Relaxed structures: Pm-3m SmRh(100) on I4mm BaSrTi2O6(110) [perovskite (100)]

5 cells of SmRh(100) on 2 of BaSrTi2O6(110), with [02-1] along [1-10]; the film is strained by +2.2% and +1.7% in the plane and −1.5% along its normal. The learned potential PET-MAD placed the film on the substrate, for up to three pairs of terminations. DFT then relaxed up to 6 Å on each side of the interface, with the rest of the substrate held and the rest of the film rigid, and the same atoms of each slab alone.

The interface (10 Ba, 60 O, 20 Rh, 20 Sm, 10 Sr and 20 Ti atoms), relaxed in r2SCAN+rVV10:
140
Lattice="5.5627 5.5914 0 -5.6204 5.5914 0 0 0 44.8" pbc="T T F"
Ba -2.823 2.816 6.92
Ba 2.768 2.816 6.92
O -0.051 2.867 6.931
O -2.901 5.625 6.931
O 2.69 5.625 6.931
O -0.08 8.458 6.931
Sr 0 0.008 7.205
Sr -0.028 5.6 7.205
Ti -0.013 2.805 8.827
Ti -2.827 5.598 8.828
Ti 2.765 5.598 8.828
O -1.474 7.025 8.839
O 4.118 7.025 8.839
Ti -0.042 8.396 8.827
O 1.347 1.451 8.855
O -1.475 4.235 8.853
O 1.336 4.23 8.871
O 4.117 4.235 8.853
O 1.318 7.042 8.855
O 1.307 9.822 8.871
Ba -0.02 0.023 10.885
Sr -2.814 2.807 10.881
O -0.078 2.838 10.858
Sr 2.778 2.807 10.881
Ba -0.049 5.615 10.885
O -2.868 5.651 10.858
O 2.723 5.651 10.858
O -0.107 8.43 10.858
O -1.458 1.45 12.809
O 1.331 1.457 12.814
Ti -0.013 2.794 12.814
O -4.268 4.246 12.819
O 1.324 4.246 12.819
O -1.479 4.253 12.814
O 4.112 4.253 12.814
Ti -2.823 5.59 12.814
Ti 2.768 5.59 12.814
O -1.487 7.042 12.809
O 1.302 7.048 12.814
Ti -0.042 8.386 12.814
Sr -0.007 0.007 14.786
Ba -2.834 2.819 14.786
Ba 2.758 2.819 14.786
O -0.063 2.852 14.786
O -2.881 5.64 14.786
Sr -0.036 5.598 14.786
O 2.711 5.64 14.786
O -0.092 8.443 14.786
O -1.458 1.45 16.763
O 1.331 1.457 16.758
Ti -0.013 2.794 16.758
O -4.268 4.246 16.753
O 1.324 4.246 16.753
O -1.479 4.253 16.758
O 4.112 4.253 16.758
Ti -2.823 5.59 16.758
Ti 2.768 5.59 16.758
O -1.487 7.042 16.763
O 1.302 7.048 16.758
Ti -0.042 8.386 16.758
Ba -0.024 0.024 18.73
Sr -2.817 2.803 18.73
O -0.071 2.844 18.73
Sr 2.774 2.803 18.73
O -2.874 5.647 18.73
Ba -0.053 5.615 18.73
O 2.718 5.647 18.73
O -0.099 8.436 18.73
O 1.35 1.426 20.731
Ti -0.057 2.811 20.661
O -1.469 4.229 20.734
O 1.319 4.23 20.731
O 4.122 4.243 20.722
Ti -2.842 5.61 20.66
Ti 2.716 5.63 20.661
O -1.464 7.03 20.729
O 1.319 7.032 20.741
O 4.113 7.028 20.738
Ti -0.07 8.434 20.663
O 1.305 9.826 20.744
Ba 2.739 2.827 22.604
Sr -0.071 5.626 22.566
Sr 5.522 5.624 22.565
O -0.046 2.785 22.718
O -2.805 5.641 22.724
O 2.681 5.605 22.714
O -0.107 8.48 22.721
Ba 2.706 8.419 22.752
Ti -0.001 2.598 24.578
Ti 2.495 5.566 24.576
Ti -2.647 5.67 24.588
Ti -0.154 8.647 24.589
O 1.228 6.966 24.729
O -4.296 4.309 24.757
O -1.384 4.27 24.766
O 4.149 6.94 24.754
O 1.317 4.096 24.891
O 4.005 4.25 24.903
O -4.155 7.005 24.869
O -1.464 7.148 24.91
Sm 2.719 2.815 26.496
Sm -4.215 4.859 27.05
Sm 4.057 6.292 27.028
Sm 0.609 7.027 27.007
Sm -0.812 4.119 27.053
Rh 0.5 1.816 28.582
Rh 1.739 5.007 28.583
Rh -1.935 6.141 28.584
Rh 2.674 8.349 28.617
Rh -0.681 9.316 28.581
Sm 2.711 2.766 30.217
Sm 3.833 6.102 30.341
Sm 0.437 7.209 30.336
Sm -0.642 3.891 30.352
Sm -4.028 5.006 30.352
Rh 0.48 1.64 31.986
Rh 1.581 4.995 31.986
Rh -1.78 6.113 31.986
Rh 2.682 8.35 31.986
Rh -0.679 9.468 31.986
Sm 2.711 2.758 33.694
Sm -0.65 3.877 33.694
Sm -4.011 4.995 33.694
Sm 3.812 6.113 33.694
Sm 0.451 7.232 33.694
Rh 0.477 1.638 35.256
Rh 1.578 4.993 35.256
Rh -1.783 6.112 35.256
Rh 2.679 8.348 35.256
Rh -0.682 9.466 35.256
Sm 2.706 2.751 37.024
Sm -0.654 3.869 37.024
Sm -4.015 4.988 37.024
Sm 3.807 6.106 37.024
Sm 0.447 7.224 37.024
Rh 0.474 1.631 38.135
Rh 1.575 4.986 38.135
Rh -1.786 6.104 38.135
Rh 2.676 8.341 38.135
Rh -0.685 9.459 38.135

The strained slab of Pm-3m SmRh(100) alone (20 Rh and 20 Sm atoms), relaxed in r2SCAN+rVV10:
40
Lattice="5.5627 5.5914 0 -5.6204 5.5914 0 0 0 24" pbc="T T F"
Sm -0.673 3.818 6.369
Sm -4.033 4.937 6.369
Sm 3.789 6.055 6.369
Sm 0.428 7.173 6.369
Sm -2.932 8.291 6.369
Rh 0.455 1.582 7.867
Rh 1.556 4.937 7.867
Rh -1.804 6.055 7.867
Rh 2.657 8.292 7.867
Rh -0.703 9.41 7.867
Sm 2.685 2.701 9.698
Sm -0.675 3.819 9.698
Sm -4.036 4.938 9.698
Sm 3.787 6.056 9.698
Sm 0.426 7.174 9.698
Rh 0.454 1.583 11.341
Rh 1.555 4.938 11.341
Rh -1.806 6.056 11.341
Rh 2.656 8.293 11.341
Rh -0.705 9.411 11.341
Sm 2.685 2.701 13.05
Sm -0.676 3.82 13.05
Sm -4.036 4.938 13.05
Sm 3.786 6.056 13.05
Sm 0.425 7.174 13.05
Rh 0.451 1.581 14.612
Rh 1.552 4.936 14.612
Rh -1.808 6.054 14.612
Rh 2.653 8.291 14.612
Rh -0.707 9.409 14.612
Sm 2.681 2.694 16.38
Sm -0.68 3.812 16.38
Sm -4.041 4.93 16.38
Sm 3.782 6.049 16.38
Sm 0.421 7.167 16.38
Rh 0.448 1.574 17.491
Rh 1.549 4.929 17.491
Rh -1.811 6.047 17.491
Rh 2.65 8.283 17.491
Rh -0.71 9.402 17.491

The interface (10 Ba, 60 O, 20 Rh, 20 Sm, 10 Sr and 20 Ti atoms), relaxed in r2SCAN+rVV10:
140
Lattice="5.5627 5.5914 0 -5.6204 5.5914 0 0 0 44.8" pbc="T T F"
Ba -2.823 2.816 7.053
Ba 2.768 2.816 7.053
O -0.051 2.867 7.063
O -2.901 5.625 7.063
O 2.69 5.625 7.063
O -0.08 8.458 7.063
Sr 0 0.008 7.338
Sr -0.028 5.6 7.338
O 1.347 1.451 8.988
Ti -0.013 2.805 8.96
O -1.475 4.235 8.985
O 1.336 4.23 9.004
O 4.117 4.235 8.985
Ti -2.827 5.598 8.96
Ti 2.765 5.598 8.96
O -1.474 7.025 8.972
O 1.318 7.042 8.988
O 4.118 7.025 8.972
Ti -0.042 8.396 8.96
O 1.307 9.822 9.004
Ba -0.02 0.023 11.017
Sr -2.814 2.807 11.013
O -0.078 2.838 10.991
Sr 2.778 2.807 11.013
Ba -0.049 5.615 11.017
O -2.868 5.651 10.99
O 2.723 5.651 10.99
O -0.107 8.43 10.991
O -1.458 1.45 12.941
O 1.331 1.457 12.947
Ti -0.013 2.794 12.947
O -1.479 4.253 12.947
O 4.112 4.253 12.947
Ti -2.823 5.59 12.947
Ti 2.768 5.59 12.947
O -1.487 7.042 12.941
O 1.302 7.048 12.947
Ti -0.042 8.386 12.947
O -4.268 4.246 12.952
O 1.324 4.246 12.952
Sr -0.007 0.007 14.918
Ba -2.834 2.819 14.918
Ba 2.758 2.819 14.918
O -0.063 2.852 14.918
O -2.881 5.64 14.918
Sr -0.036 5.598 14.918
O 2.711 5.64 14.918
O -0.092 8.443 14.918
O -1.458 1.45 16.895
O 1.331 1.457 16.89
Ti -0.013 2.794 16.89
O -4.268 4.246 16.885
O 1.324 4.246 16.885
O -1.479 4.253 16.89
O 4.112 4.253 16.89
Ti -2.823 5.59 16.89
Ti 2.768 5.59 16.89
O -1.487 7.042 16.895
O 1.302 7.048 16.89
Ti -0.042 8.386 16.89
Ba -0.024 0.024 18.862
Sr -2.817 2.803 18.862
O -0.071 2.844 18.862
Sr 2.774 2.803 18.862
O -2.874 5.647 18.862
Ba -0.053 5.615 18.862
O 2.718 5.647 18.862
O -0.099 8.436 18.862
Ti -0.032 2.786 20.809
O -1.501 4.225 20.781
O 4.098 4.235 20.818
O 1.329 4.256 20.814
Ti -2.818 5.584 20.823
Ti 2.738 5.57 20.828
O -1.482 7.02 20.829
O 1.315 7.052 20.836
Ti -0.044 8.402 20.832
O 1.278 9.835 20.837
O -1.433 1.436 20.859
O 1.331 1.467 20.855
Ba 2.737 2.834 22.82
O -0.062 2.965 22.79
O -2.812 5.565 22.778
O 2.719 5.592 22.826
Sr 5.505 5.6 22.81
Sr -0.112 5.668 22.791
O -0.104 8.42 22.799
Ba 2.719 8.401 22.816
O 1.253 1.26 24.615
Ti -0.032 3 24.7
O 4.273 4.324 24.716
Ti -3.013 5.643 24.707
O 1.188 6.842 24.661
O -1.575 7.094 24.71
O 1.409 9.659 24.723
O -1.483 1.482 24.794
Ti 2.807 5.687 24.774
Ti -0.124 8.377 24.766
O -1.296 4.355 24.906
O 1.503 4.035 25.032
Rh 0.825 6.284 26.63
Rh -2.1 7.092 26.72
Rh 1.71 9.182 26.737
Rh -0.617 1.9 26.772
Rh 4.374 4.601 26.788
Sm 1.911 3.6 27.39
Sm -1.342 4.561 27.482
Sm -4.549 5.851 27.975
Sm 2.909 6.839 28.159
Sm -0.282 8.128 28.291
Rh -0.215 2.456 29.631
Rh -3.519 3.623 29.736
Rh 0.774 5.685 29.655
Rh -2.491 6.916 29.721
Rh 4.232 4.747 29.774
Sm 2.01 3.574 31.298
Sm -1.35 4.692 31.298
Sm -4.711 5.81 31.298
Sm 3.111 6.929 31.298
Sm -0.249 8.047 31.298
Rh -0.22 2.455 33.006
Rh -3.581 3.574 33.006
Rh 4.241 4.692 33.006
Rh 0.88 5.81 33.006
Rh -2.48 6.929 33.006
Sm 2.015 3.575 34.612
Sm -1.345 4.693 34.612
Sm -4.706 5.811 34.612
Sm 3.116 6.929 34.612
Sm -0.244 8.048 34.612
Rh -0.222 2.45 36.371
Rh -3.582 3.569 36.371
Rh 4.24 4.687 36.371
Rh 0.879 5.805 36.371
Rh -2.481 6.923 36.371
Sm 2.014 3.567 37.852
Sm -1.347 4.685 37.852
Sm -4.707 5.803 37.852
Sm 3.115 6.921 37.852
Sm -0.246 8.04 37.852

The strained slab of Pm-3m SmRh(100) alone (20 Rh and 20 Sm atoms), relaxed in r2SCAN+rVV10:
40
Lattice="5.5627 5.5914 0 -5.6204 5.5914 0 0 0 24" pbc="T T F"
Rh -0.304 2.415 6.51
Rh 4.157 4.652 6.51
Rh 0.797 5.77 6.51
Rh -2.564 6.888 6.51
Rh 1.898 9.125 6.51
Sm 1.927 3.533 7.569
Sm -1.434 4.652 7.569
Sm -4.795 5.77 7.569
Sm 3.027 6.888 7.569
Sm -0.333 8.006 7.569
Rh -0.304 2.416 9.407
Rh 4.158 4.652 9.407
Rh 0.797 5.77 9.407
Rh -2.563 6.889 9.407
Rh 1.898 9.125 9.407
Sm 1.928 3.535 10.94
Sm -1.433 4.653 10.94
Sm -4.793 5.771 10.94
Sm 3.029 6.889 10.94
Sm -0.332 8.008 10.94
Rh -0.303 2.416 12.648
Rh 4.159 4.653 12.648
Rh 0.798 5.771 12.648
Rh -2.563 6.889 12.648
Rh 1.899 9.126 12.648
Sm 1.933 3.536 14.254
Sm -1.428 4.654 14.254
Sm -4.789 5.772 14.254
Sm 3.034 6.89 14.254
Sm -0.327 8.009 14.254
Rh -0.304 2.411 16.012
Rh 4.157 4.648 16.012
Rh 0.797 5.766 16.012
Rh -2.564 6.884 16.012
Rh 1.898 9.121 16.012
Sm 1.931 3.527 17.494
Sm -1.429 4.646 17.494
Sm -4.79 5.764 17.494
Sm 3.032 6.882 17.494
Sm -0.328 8.001 17.494

The interface (10 Ba, 60 O, 20 Rh, 20 Sm, 10 Sr and 20 Ti atoms), relaxed in r2SCAN+rVV10:
140
Lattice="5.5627 5.5914 0 -5.6204 5.5914 0 0 0 44.8" pbc="T T F"
O 1.283 1.476 6.888
O -1.562 4.243 6.894
O 1.266 4.208 6.876
O 4.03 4.243 6.894
O -1.569 7.025 6.882
O 4.023 7.025 6.882
O 1.254 7.067 6.888
O 1.237 9.8 6.876
Ti 0.057 2.826 6.992
Ti -2.761 5.622 6.994
Ti 2.831 5.622 6.994
Ti 0.028 8.417 6.992
Sr -2.791 2.828 8.716
Sr 2.8 2.828 8.716
Ba -0.007 0.033 8.795
Ba -0.036 5.625 8.795
O -0.091 2.837 8.851
O -2.889 5.633 8.853
O 2.703 5.633 8.853
O -0.119 8.428 8.851
O 1.296 1.448 10.836
Ti 0.034 2.813 10.845
O 1.292 4.233 10.834
O -1.503 4.256 10.825
O 4.089 4.256 10.825
Ti -2.775 5.61 10.845
Ti 2.817 5.61 10.845
O -1.517 7.027 10.819
O 1.267 7.039 10.836
O 4.075 7.027 10.819
Ti 0.005 8.404 10.845
O 1.263 9.825 10.834
Sr -0.007 0.007 12.79
Ba -2.834 2.819 12.79
Ba 2.758 2.819 12.79
O -0.063 2.852 12.79
O -2.881 5.64 12.79
Sr -0.036 5.598 12.79
O 2.711 5.64 12.79
O -0.092 8.443 12.79
O -1.458 1.45 14.767
O 1.331 1.457 14.762
Ti -0.013 2.794 14.762
O -4.268 4.246 14.757
O 1.324 4.246 14.757
O -1.479 4.253 14.762
O 4.112 4.253 14.762
Ti -2.823 5.59 14.762
Ti 2.768 5.59 14.762
O -1.487 7.042 14.767
O 1.302 7.048 14.762
Ti -0.042 8.386 14.762
Ba -0.024 0.024 16.734
Sr -2.817 2.803 16.734
O -0.071 2.844 16.734
Sr 2.774 2.803 16.734
O -2.874 5.647 16.734
Ba -0.053 5.615 16.734
O 2.718 5.647 16.734
O -0.099 8.436 16.734
O -1.458 1.45 18.701
O 1.331 1.457 18.706
Ti -0.013 2.794 18.706
O -4.268 4.246 18.711
O 1.324 4.246 18.711
O -1.479 4.253 18.706
O 4.112 4.253 18.706
Ti -2.823 5.59 18.706
Ti 2.768 5.59 18.706
O -1.487 7.042 18.701
O 1.302 7.048 18.706
Ti -0.042 8.386 18.706
Sr -0.021 0.02 20.649
Ba 2.752 2.826 20.644
Ba 2.721 8.416 20.644
O -0.086 2.857 20.671
Sr -0.051 5.612 20.655
O 2.709 5.608 20.672
O -2.86 5.663 20.672
O -0.06 8.422 20.672
O 1.32 1.468 22.617
O 4.162 4.205 22.619
O -4.224 4.258 22.618
O 4.091 7.003 22.618
Ti -0.046 2.826 22.667
O 1.304 4.212 22.659
O -1.48 4.273 22.659
Ti -2.854 5.621 22.668
Ti 2.724 5.631 22.668
O 1.343 6.991 22.659
O -1.438 7.05 22.66
Ti -0.084 8.424 22.669
Sr 2.742 2.835 24.348
Sr 2.715 8.422 24.348
Ba -0.038 0.037 24.503
O -0.215 2.803 24.606
O 2.762 5.471 24.607
Ba -0.067 5.628 24.604
O -2.898 5.795 24.606
O 0.082 8.459 24.608
Rh -0.813 2.432 26.68
Rh 3.136 4.877 26.679
Rh -3.271 6.39 26.679
Rh 0.683 8.834 26.681
Rh -0.064 5.637 27.353
Sm -0.037 0.042 28.025
Sm 1.198 3.352 28.048
Sm -2.343 4.382 28.048
Sm -1.331 7.917 28.047
Sm 2.215 6.887 28.051
Rh -1.103 2.265 29.803
Rh 3.311 4.578 29.803
Rh -3.441 6.691 29.802
Rh 0.974 9.005 29.803
Rh -0.065 5.636 30.002
Sm -0.035 0.044 31.421
Sm 1.066 3.398 31.421
Sm -2.295 4.517 31.421
Sm 2.167 6.753 31.421
Sm -1.194 7.872 31.421
Rh -1.165 2.28 33.129
Rh 3.296 4.517 33.129
Rh -0.064 5.635 33.129
Rh -3.425 6.753 33.129
Rh 1.037 8.99 33.129
Sm -0.031 0.045 34.735
Sm 1.07 3.399 34.735
Sm -2.29 4.518 34.735
Sm 2.171 6.754 34.735
Sm -1.189 7.873 34.735
Rh -1.166 2.275 36.493
Rh 3.295 4.512 36.493
Rh -0.065 5.63 36.493
Rh -3.426 6.748 36.493
Rh 1.036 8.985 36.493
Sm -0.032 0.036 37.975
Sm 1.069 3.391 37.975
Sm -2.292 4.51 37.975
Sm 2.17 6.746 37.975
Sm -1.191 7.864 37.975
